Relaxed structures: R-3m KHoS2(0001) on F-43m ZnSe(111)A

4 cells of KHoS2(0001) on 4 of ZnSe(111)A, with [11-20] along [10-1]; the film is strained by −0.2% and −0.2% in the plane and +0.2% along its normal. The learned potential PET-MAD placed the film on the substrate, for up to three pairs of terminations. DFT then relaxed up to 6 Å on each side of the interface, with the rest of the substrate held and the rest of the film rigid, and the same atoms of each slab alone.

The interface (12 Ho, 12 K, 24 S, 28 Se and 28 Zn atoms), relaxed in r2SCAN+rVV10:
104
Lattice="7.9828 0 0 -3.9914 6.9133 0 0 0 57.6" pbc="T T F"
Zn 5.972 1.14 6.693
Se -1.987 5.759 7.359
Se -0.062 2.266 7.458
Se 4.044 2.282 7.486
Se 2.007 5.814 7.491
Zn 1.977 3.442 8.224
Zn -1.993 3.614 8.407
Zn -3.844 6.835 8.409
Zn -0.131 6.833 8.412
Se 1.993 3.455 10.703
Se -1.996 3.461 10.833
Se -3.987 6.91 10.835
Se -0.004 6.912 10.838
Zn 1.996 1.152 11.607
Zn 5.987 1.152 11.607
Zn 0 4.609 11.607
Zn 3.991 4.609 11.607
Se 1.996 1.152 14.051
Se 5.987 1.152 14.051
Se 0 4.609 14.051
Se 3.991 4.609 14.051
Zn 0 2.304 14.866
Zn 3.991 2.304 14.866
Zn -1.996 5.761 14.866
Zn 1.996 5.761 14.866
Se 0 2.304 17.31
Se 3.991 2.304 17.31
Se -1.996 5.761 17.31
Se 1.996 5.761 17.31
Zn 0 0 18.125
Zn 3.991 0 18.125
Zn -1.996 3.457 18.125
Zn 1.996 3.457 18.125
Se 0 0 20.569
Se 3.991 0 20.569
Se -1.996 3.457 20.569
Se 1.996 3.457 20.569
Zn 1.996 1.152 21.384
Zn 5.987 1.152 21.384
Zn 0 4.609 21.384
Zn 3.991 4.609 21.384
Se 1.978 1.159 23.841
Se 5.986 1.158 23.841
Se -0.009 4.6 23.838
Se 3.982 4.585 23.816
Zn -2.021 5.752 24.64
Zn 2.006 5.751 24.642
Zn -0.008 2.302 24.734
Zn 3.983 2.295 24.667
Se -2.22 5.867 27.074
Se 2.175 5.858 27.079
Zn -0.02 6.67 27.146
Se -0.013 2.21 27.194
Se 3.977 2.282 27.175
Zn -1.911 3.585 27.541
Zn 1.885 3.579 27.55
K 1.885 0.859 29.646
K 6.042 0.864 29.645
S 1.957 3.256 31.376
S 5.969 3.257 31.379
S -0.029 6.668 31.438
S 3.962 6.659 31.521
Ho -0.03 2.102 32.914
Ho 3.962 2.104 32.88
Ho -2.021 5.511 32.917
Ho 1.959 5.511 32.916
S 1.976 0.937 34.375
S 5.946 0.937 34.375
S -0.031 4.38 34.406
S 3.96 4.372 34.394
K 1.965 3.231 36.547
K 5.957 3.231 36.547
K -0.03 6.688 36.547
K 3.961 6.688 36.547
S -0.031 2.079 38.713
S 3.961 2.079 38.713
S -2.026 5.536 38.713
S 1.965 5.536 38.713
Ho 1.965 0.927 40.191
Ho 5.957 0.927 40.191
Ho -0.031 4.383 40.191
Ho 3.961 4.383 40.191
S 1.965 3.231 41.67
S 5.957 3.231 41.67
S -0.03 6.688 41.67
S 3.961 6.688 41.67
K -0.031 2.079 43.836
K 3.961 2.079 43.836
K -2.026 5.536 43.836
K 1.965 5.536 43.836
S 1.964 0.944 45.974
S 5.955 0.944 45.974
S -0.032 4.367 45.973
S 3.959 4.367 45.973
Ho 1.963 3.248 47.497
Ho 5.954 3.248 47.497
Ho -0.033 6.667 47.457
Ho 3.958 6.667 47.457
S -0.032 2.076 48.99
S 3.96 2.076 48.99
S -2.025 5.54 48.955
S 1.966 5.54 48.955
K 1.966 0.9 50.841
K 5.958 0.9 50.841

The strained slab of R-3m KHoS2(0001) alone (12 Ho, 12 K and 24 S atoms), relaxed in r2SCAN+rVV10:
48
Lattice="7.9828 0 0 -3.9914 6.9133 0 0 0 34.56" pbc="T T F"
K 1.955 0.933 6.684
K 5.949 0.934 6.684
S 1.957 3.216 8.526
S 5.949 3.217 8.527
S -0.039 6.675 8.502
S 3.952 6.675 8.502
Ho -0.04 2.087 10.012
Ho 3.951 2.086 10.011
Ho -2.036 5.497 9.978
Ho 1.955 5.497 9.978
S 1.955 0.899 11.473
S 5.946 0.899 11.472
S -0.041 4.385 11.476
S 3.95 4.385 11.476
K 1.956 3.218 13.638
K 5.947 3.218 13.638
K -0.04 6.675 13.638
K 3.952 6.675 13.638
S -0.04 2.066 15.803
S 3.952 2.066 15.803
S -2.035 5.522 15.803
S 1.956 5.522 15.803
Ho 1.956 0.913 17.282
Ho 5.947 0.913 17.282
Ho -0.04 4.37 17.282
Ho 3.952 4.37 17.282
S 1.956 3.218 18.76
S 5.947 3.218 18.76
S -0.04 6.675 18.76
S 3.952 6.675 18.76
K -0.04 2.066 20.926
K 3.952 2.066 20.926
K -2.035 5.522 20.926
K 1.956 5.522 20.926
S 1.954 0.93 23.065
S 5.946 0.93 23.065
S -0.041 4.354 23.063
S 3.95 4.354 23.063
Ho -0.042 6.654 24.548
Ho 3.949 6.654 24.548
Ho 1.953 3.235 24.588
Ho 5.945 3.235 24.588
S -2.034 5.527 26.045
S 1.957 5.527 26.045
S -0.041 2.062 26.081
S 3.951 2.062 26.081
K 1.957 0.887 27.931
K 5.948 0.887 27.931

The interface (12 Ho, 12 K, 24 S, 28 Se and 28 Zn atoms), relaxed in r2SCAN+rVV10:
104
Lattice="7.9828 0 0 -3.9914 6.9133 0 0 0 60.48" pbc="T T F"
Se 3.997 2.266 6.933
Se -1.95 5.787 6.939
Se 1.966 5.786 6.934
Zn 4 0.006 7.912
Zn 2.423 3.704 7.961
Zn 5.571 3.703 7.962
Zn 3.998 6.431 7.961
Se 0.004 0.018 10.335
Se 1.983 3.449 10.334
Se -1.98 3.45 10.338
Se 3.994 0.002 10.362
Zn 2.017 1.144 11.159
Zn 5.972 1.144 11.158
Zn 0.002 4.631 11.158
Zn 3.991 4.611 11.167
Se 1.996 1.152 13.604
Se 5.987 1.152 13.604
Se 0 4.609 13.604
Se 3.991 4.609 13.604
Zn 0 2.304 14.419
Zn 3.991 2.304 14.419
Zn -1.996 5.761 14.419
Zn 1.996 5.761 14.419
Se 0 2.304 16.863
Se 3.991 2.304 16.863
Se -1.996 5.761 16.863
Se 1.996 5.761 16.863
Zn 0 0 17.678
Zn 3.991 0 17.678
Zn -1.996 3.457 17.678
Zn 1.996 3.457 17.678
Se 0 0 20.122
Se 3.991 0 20.122
Se -1.996 3.457 20.122
Se 1.996 3.457 20.122
Zn 1.996 1.152 20.937
Zn 5.987 1.152 20.937
Zn 0 4.609 20.937
Zn 3.991 4.609 20.937
Se 1.996 1.152 23.381
Se 5.987 1.152 23.381
Se 0 4.609 23.381
Se 3.991 4.609 23.381
Zn 3.993 2.3 24.038
Zn -1.994 5.753 24.195
Zn 1.997 5.753 24.182
Zn 0.001 2.338 24.364
Se 3.982 2.229 26.413
Se -2.061 5.699 26.68
Se 2.066 5.715 26.661
Zn -0.002 6.848 26.8
Zn 0.006 0.201 26.975
Se 0.006 2.564 27.002
Zn 5.652 3.397 27.818
Zn 2.362 3.465 27.82
Se 4.016 3.797 29.523
K 2.939 2.174 32.24
K -3.112 5.6 32.237
S 0.927 3.31 34.18
S 4.904 3.318 34.183
S -1.089 6.771 34.159
S 2.915 6.767 34.186
Ho 0.903 1.017 35.647
Ho 4.925 0.998 35.618
Ho -1.059 4.455 35.615
Ho 2.899 4.473 35.655
S -1.086 2.165 37.127
S 2.924 2.151 37.133
S -3.058 5.612 37.132
S 0.908 5.623 37.129
K 0.92 3.312 39.281
K 4.911 3.312 39.281
K -1.076 6.769 39.281
K 2.916 6.769 39.281
S 0.92 1.008 41.446
S 4.911 1.008 41.446
S -1.076 4.464 41.446
S 2.916 4.464 41.446
Ho -1.076 2.16 42.925
Ho 2.916 2.16 42.925
Ho -3.071 5.617 42.925
Ho 0.92 5.617 42.925
S 0.92 3.312 44.403
S 4.911 3.312 44.403
S -1.076 6.769 44.403
S 2.916 6.769 44.403
K 0.92 1.008 46.569
K 4.911 1.008 46.569
K -1.076 4.464 46.569
K 2.916 4.464 46.569
S -1.063 2.151 48.706
S 2.9 2.167 48.708
S -3.087 5.624 48.708
S 0.933 5.607 48.706
Ho 0.904 3.318 50.23
Ho 4.928 3.299 50.191
Ho -1.059 6.756 50.191
Ho 2.9 6.775 50.23
S 0.922 1.005 51.724
S 4.908 1.011 51.688
S -1.079 4.467 51.688
S 2.918 4.462 51.724
K 2.939 2.147 53.574
K -3.048 5.604 53.574
